Relaxed surfaces of Ti3GaC2 (P63/mmc)

Miller indices refer to the conventional cell with roughly a = 3.1 Å, c = 18.1 Å. A slab's termination, or an adsorbate's site, needn't be the most stable one. Unless it was free, the lattice is the bulk crystal's, which may come from another functional.

A (10-10) slab with Ti2 beyond the crystal's formula (C16Ga8Ti26), relaxed in r2SCAN:
50
Lattice="3.0784 0 0 0 18.2579 0 0 0 25.364" pbc="T T F"
Ti 0 9.164 7.534
Ti 0 18.223 7.534
Ga 0 4.564 7.616
C 1.539 10.411 8.196
C 1.539 16.976 8.196
Ti 1.539 2.38 8.277
Ti 1.539 6.749 8.277
C 0 1.277 9.113
C 0 7.852 9.113
Ti 0 11.489 9.14
Ti 0 15.898 9.14
Ti 1.539 0.014 10.044
Ga 1.539 4.564 10.036
Ti 1.539 9.115 10.044
Ga 1.539 13.693 10.052
Ti 0 2.382 10.901
Ti 0 6.747 10.901
C 0 10.422 10.905
C 0 16.964 10.905
C 1.539 1.3 11.801
C 1.539 7.829 11.801
Ti 1.539 11.482 11.787
Ti 1.539 15.904 11.787
Ga 0 13.693 12.62
Ti 0 0 12.682
Ga 0 4.564 12.744
Ti 0 9.129 12.682
Ti 1.539 2.353 13.577
Ti 1.539 6.776 13.577
C 1.539 10.429 13.563
C 1.539 16.958 13.563
C 0 1.293 14.459
C 0 7.836 14.459
Ti 0 11.511 14.463
Ti 0 15.876 14.463
Ga 1.539 4.564 15.312
Ti 1.539 9.143 15.32
Ga 1.539 13.693 15.328
Ti 1.539 18.244 15.32
Ti 0 2.36 16.224
Ti 0 6.769 16.224
C 0 10.405 16.251
C 0 16.981 16.251
Ti 1.539 11.509 17.087
Ti 1.539 15.878 17.087
C 1.539 1.282 17.168
C 1.539 7.847 17.168
Ga 0 13.693 17.748
Ti 0 0.035 17.83
Ti 0 9.094 17.83

A (10-10) slab with Ga2Ti2 beyond the crystal's formula (C16Ga10Ti26), relaxed in r2SCAN:
52
Lattice="3.0784 0 0 0 18.2579 0 0 0 25.364" pbc="T T F"
Ti 3.019 0.022 7.519
Ti 3.019 9.107 7.519
Ga 3.019 4.564 7.554
Ga 1.48 13.693 7.822
C 1.48 10.332 8.153
C 1.48 17.055 8.153
Ti 1.48 2.421 8.291
Ti 1.48 6.707 8.291
Ti 3.019 11.492 9.036
Ti 3.019 15.895 9.036
C 3.019 1.304 9.121
C 3.019 7.825 9.121
Ti 1.48 0.013 10.03
Ga 1.48 4.564 10.028
Ti 1.48 9.115 10.03
Ga 1.48 13.693 10.294
Ti 3.019 2.382 10.916
Ti 3.019 6.747 10.916
C 3.019 10.428 10.875
C 3.019 16.959 10.875
C 1.48 1.294 11.802
C 1.48 7.835 11.802
Ti 1.48 11.469 11.78
Ti 1.48 15.918 11.78
Ti 3.019 0 12.682
Ga 3.019 4.564 12.665
Ti 3.019 9.129 12.682
Ga 3.019 13.693 12.699
Ti 1.48 2.34 13.584
Ti 1.48 6.789 13.584
C 1.48 10.423 13.562
C 1.48 16.964 13.562
Ti 3.019 11.511 14.448
Ti 3.019 15.876 14.448
C 3.019 1.299 14.489
C 3.019 7.83 14.489
Ga 1.48 4.564 15.07
Ti 1.48 9.142 15.334
Ga 1.48 13.693 15.336
Ti 1.48 18.244 15.334
C 3.019 10.433 16.243
C 3.019 16.954 16.243
Ti 3.019 2.363 16.328
Ti 3.019 6.766 16.328
Ti 1.48 11.55 17.073
Ti 1.48 15.836 17.073
C 1.48 1.203 17.211
C 1.48 7.926 17.211
Ga 1.48 4.564 17.542
Ti 3.019 9.151 17.845
Ga 3.019 13.693 17.81
Ti 3.019 18.236 17.845

A (10-10) slab with Ga2Ti4 beyond the crystal's formula (C32Ga18Ti52), relaxed in r2SCAN:
102
Lattice="3.0784 0 0 0 36.5157 0 0 0 25.364" pbc="T T F"
Ti 0 8.981 7.323
Ga 0 4.429 7.482
Ga 0 13.785 7.512
Ti 0 18.592 7.54
Ga 0 22.958 7.543
Ti 0 36.368 7.532
Ti 0 27.343 7.737
C 1.539 10.226 7.954
Ti 1.539 6.606 8.136
C 1.539 17.319 8.114
Ti 1.539 2.279 8.223
C 1.539 35.136 8.221
Ti 1.539 20.908 8.43
C 1.539 28.606 8.37
Ti 1.539 24.974 8.51
Ti 0 11.372 8.827
C 0 7.732 8.948
Ti 0 16.138 8.937
C 0 1.196 9.085
C 0 19.766 9.218
Ti 0 34.081 9.19
C 0 26.074 9.349
Ti 0 29.7 9.292
Ti 1.539 9.03 9.839
Ga 1.539 4.485 9.93
Ga 1.539 13.735 9.858
Ti 1.539 36.471 10.042
Ti 1.539 18.432 10.054
Ga 1.539 31.911 10.155
Ga 1.539 22.898 10.265
Ti 1.539 27.354 10.252
C 0 10.372 10.663
Ti 0 6.679 10.758
C 0 17.061 10.817
Ti 0 2.336 10.851
C 0 35.186 10.932
Ti 0 20.734 11.077
C 0 28.671 11.083
Ti 0 25.018 11.169
Ti 1.539 11.449 11.526
C 1.539 7.782 11.623
Ti 1.539 15.947 11.627
C 1.539 1.276 11.772
Ti 1.539 34.148 11.838
C 1.539 19.606 11.895
Ti 1.539 29.749 11.938
C 1.539 26.105 12.043
Ga 0 13.679 12.402
Ti 0 9.1 12.472
Ga 0 4.548 12.642
Ti 0 0 12.682
Ti 0 18.258 12.682
Ga 0 31.968 12.722
Ti 0 27.416 12.892
Ga 0 22.837 12.962
C 1.539 10.41 13.321
Ti 1.539 6.766 13.426
Ti 1.539 2.368 13.526
C 1.539 16.91 13.469
C 1.539 35.239 13.592
Ti 1.539 20.569 13.737
C 1.539 28.733 13.741
Ti 1.539 25.067 13.838
Ti 0 11.497 14.195
C 0 7.845 14.281
Ti 0 15.782 14.287
C 0 1.329 14.432
C 0 19.455 14.547
Ti 0 34.18 14.513
Ti 0 29.837 14.606
C 0 26.144 14.701
Ti 1.539 9.162 15.112
Ga 1.539 13.618 15.099
Ga 1.539 4.604 15.209
Ti 1.539 0.045 15.322
Ti 1.539 18.084 15.31
Ga 1.539 32.03 15.434
Ga 1.539 22.78 15.506
Ti 1.539 27.486 15.525
C 0 10.442 16.015
Ti 0 6.815 16.072
C 0 16.75 16.146
Ti 0 2.435 16.174
C 0 35.32 16.279
Ti 0 20.378 16.427
C 0 28.784 16.417
Ti 0 25.144 16.537
Ti 1.539 11.542 16.854
Ti 1.539 15.607 16.934
C 1.539 7.91 16.994
C 1.539 1.379 17.143
Ti 1.539 34.237 17.141
Ti 1.539 29.91 17.228
C 1.539 19.196 17.25
C 1.539 26.29 17.41
Ti 0 9.172 17.627
Ti 0 0.147 17.832
Ga 0 13.558 17.821
Ti 0 17.924 17.824
Ga 0 22.731 17.852
Ga 0 32.087 17.882
Ti 0 27.535 18.041

A (10-10) slab with C4Ti10 beyond the crystal's formula (C32Ga14Ti52), relaxed in r2SCAN:
98
Lattice="3.0784 0 0 0 36.5157 0 0 0 25.364" pbc="T T F"
Ti 0 9.14 7.438
Ti 0 18.405 7.532
Ti 0 36.426 7.538
Ga 0 4.523 7.575
Ti 0 27.32 7.63
C 1.539 10.398 8.085
C 1.539 17.135 8.15
Ti 1.539 6.725 8.208
C 1.539 35.184 8.213
Ti 1.539 2.337 8.256
Ti 1.539 20.75 8.322
C 1.539 28.575 8.277
Ti 1.539 24.961 8.368
C 0 7.839 9.03
Ti 0 11.486 9.017
C 0 1.241 9.103
Ti 0 16.032 9.058
C 0 19.686 9.16
C 0 26.007 9.229
Ti 0 29.66 9.206
Ti 0 34.115 9.166
Ti 1.539 9.114 9.946
Ga 1.539 13.746 9.92
Ga 1.539 4.551 9.994
Ti 1.539 18.37 10.043
Ga 1.539 22.836 10.039
Ti 1.539 36.502 10.047
Ti 1.539 27.304 10.143
Ga 1.539 31.899 10.093
Ti 0 6.753 10.833
C 0 10.432 10.787
Ti 0 2.369 10.877
C 0 17.036 10.854
C 0 35.2 10.92
Ti 0 20.696 11
Ti 0 24.954 11.043
C 0 28.623 10.986
C 1.539 7.847 11.719
Ti 1.539 11.504 11.65
Ti 1.539 15.943 11.692
C 1.539 1.294 11.789
Ti 1.539 34.147 11.812
C 1.539 19.591 11.851
C 1.539 26.041 11.921
Ti 1.539 29.698 11.853
Ga 0 13.713 12.453
Ti 0 9.158 12.579
Ti 0 0 12.682
Ga 0 4.583 12.702
Ti 0 18.258 12.682
Ga 0 31.933 12.662
Ti 0 27.357 12.785
Ga 0 22.803 12.912
C 1.539 10.474 13.443
Ti 1.539 6.818 13.511
C 1.539 16.925 13.513
Ti 1.539 2.369 13.552
C 1.539 28.669 13.645
C 1.539 35.222 13.575
Ti 1.539 20.573 13.672
Ti 1.539 25.012 13.714
Ti 0 11.561 14.321
C 0 1.316 14.444
C 0 7.893 14.378
Ti 0 15.819 14.364
C 0 19.48 14.51
Ti 0 29.763 14.531
Ti 0 34.147 14.487
C 0 26.084 14.577
Ti 1.539 9.212 15.221
Ti 1.539 0.013 15.317
Ga 1.539 4.616 15.271
Ga 1.539 13.679 15.325
Ti 1.539 18.145 15.321
Ga 1.539 22.769 15.445
Ti 1.539 27.402 15.418
Ga 1.539 31.964 15.37
C 0 10.509 16.135
Ti 0 2.401 16.198
Ti 0 6.856 16.158
C 0 16.829 16.204
Ti 0 20.484 16.306
Ti 0 25.03 16.347
C 0 28.676 16.334
C 0 35.275 16.261
Ti 1.539 11.555 16.996
Ti 1.539 15.766 17.042
C 1.539 7.94 17.087
Ti 1.539 34.178 17.108
C 1.539 1.332 17.151
C 1.539 19.381 17.214
Ti 1.539 29.79 17.156
C 1.539 26.118 17.279
Ti 0 9.196 17.734
Ti 0 0.09 17.826
Ti 0 18.111 17.832
Ga 0 31.993 17.789
Ti 0 27.375 17.926

A (10-10) slab with Ga3Ti3 beyond the crystal's formula (C14Ga10Ti24), relaxed in r2SCAN:
48
Lattice="3.0784 0 0 0 18.2579 0 0 0 25.364" pbc="T T F"
Ti 0.064 9.272 7.525
Ga 0.064 4.56 7.684
Ga 1.603 13.899 7.846
Ti 1.603 6.804 8.246
C 1.603 10.491 8.193
Ti 1.603 2.339 8.32
C 0.064 1.225 9.05
C 0.064 7.921 9.076
Ti 0.064 11.617 9.123
Ti 0.064 15.645 9.23
Ti 1.603 0.003 10.038
Ga 1.603 4.577 10.016
Ti 1.603 9.182 10.032
Ga 1.603 13.668 10.39
Ti 0.064 6.783 10.845
C 0.064 16.927 10.847
Ti 0.064 2.364 10.872
C 0.064 10.464 10.913
C 1.603 1.254 11.755
C 1.603 7.862 11.759
Ti 1.603 11.473 11.854
Ti 1.603 15.929 11.852
Ga 0.064 4.564 12.589
Ti 0.064 0 12.682
Ti 0.064 9.129 12.682
Ga 0.064 13.694 12.775
Ti 1.603 2.329 13.512
Ti 1.603 6.785 13.51
C 1.603 10.396 13.605
C 1.603 17.004 13.609
C 0.064 1.33 14.517
C 0.064 7.794 14.451
Ti 0.064 11.474 14.52
Ti 0.064 15.894 14.492
Ga 1.603 4.59 14.974
Ti 1.603 9.076 15.332
Ga 1.603 13.681 15.348
Ti 1.603 18.255 15.326
Ti 0.064 2.613 16.134
Ti 0.064 6.64 16.241
C 0.064 10.337 16.288
C 0.064 17.033 16.314
Ti 1.603 15.919 17.044
Ti 1.603 11.454 17.118
C 1.603 7.766 17.171
Ga 1.603 4.358 17.518
Ga 0.064 13.698 17.68
Ti 0.064 8.986 17.839
